Relaxed surfaces of Sc2NbAlB8 (P6/mmm)

Miller indices refer to the conventional cell with roughly a = 3.1 Å, c = 13.7 Å. A slab's termination, or an adsorbate's site, needn't be the most stable one. Unless it was free, the lattice is the bulk crystal's, which may come from another functional.

A (0001) slab (2 Al, 16 B, 2 Nb and 4 Sc atoms), relaxed in r2SCAN:
24
Lattice="3.075 0 0 0 5.326 0 0 0 28.6055" pbc="T T F"
Al 0 0 7.744
B 1.537 0.915 9.101
B 0 1.782 9.071
B 0 3.544 9.071
B 1.537 4.411 9.101
Sc 0 0 10.847
Sc 1.537 2.663 10.798
B 1.537 0.892 12.61
B 0 1.78 12.602
B 0 3.546 12.602
B 1.537 4.434 12.61
Nb 0 0 14.299
Nb 1.537 2.663 14.306
B 1.537 0.883 16.003
B 0 1.771 15.995
B 0 3.555 15.995
B 1.537 4.443 16.003
Sc 0 0 17.808
Sc 1.537 2.663 17.759
B 1.537 0.881 19.534
B 0 1.748 19.505
B 0 3.578 19.505
B 1.537 4.445 19.534
Al 1.537 2.663 20.861

A (0001) slab with CO added as an adsorbate (4 Al, 32 B, 1 C, 4 Nb, 1 O and 8 Sc atoms), relaxed in r2SCAN with the first 38 atoms held:
50
Lattice="3.075 5.326 0 -3.075 5.326 0 0 0 28.6055" pbc="T T F"
Al 0 0 6.494
Al 0 5.326 6.494
B 0 1.782 7.821
B 0 3.544 7.821
B 0 7.108 7.821
B 0 8.87 7.821
B -1.537 4.411 7.851
B 1.537 4.411 7.851
B -1.537 6.241 7.851
B 1.537 6.241 7.851
Sc -1.537 2.663 9.548
Sc 1.537 2.663 9.548
Sc 0 0 9.597
Sc 0 5.326 9.597
B 0 1.78 11.352
B 0 3.546 11.352
B -1.537 4.434 11.36
B 1.537 4.434 11.36
B -1.537 6.218 11.36
B 1.537 6.218 11.36
B 0 7.106 11.352
B 0 8.872 11.352
Nb 0 0 13.049
Nb 0 5.326 13.049
Nb -1.537 2.663 13.056
Nb 1.537 2.663 13.056
B 0 1.771 14.745
B 0 3.555 14.745
B 0 7.097 14.745
B 0 8.881 14.745
B -1.537 4.443 14.753
B 1.537 4.443 14.753
B -1.537 6.209 14.753
B 1.537 6.209 14.753
Sc -1.537 2.663 16.509
Sc 1.537 2.663 16.509
Sc 0 0 16.558
Sc 0 5.326 16.558
B 0 1.762 18.234
B 0 3.565 18.233
B -1.533 4.445 18.31
B 1.534 4.445 18.311
B -1.542 6.207 18.311
B 1.542 6.207 18.311
B 0 7.086 18.311
B 0 8.892 18.312
Al -1.473 2.664 19.628
Al 1.473 2.664 19.629
C -0.002 2.688 21.195
O -0.002 2.72 22.367
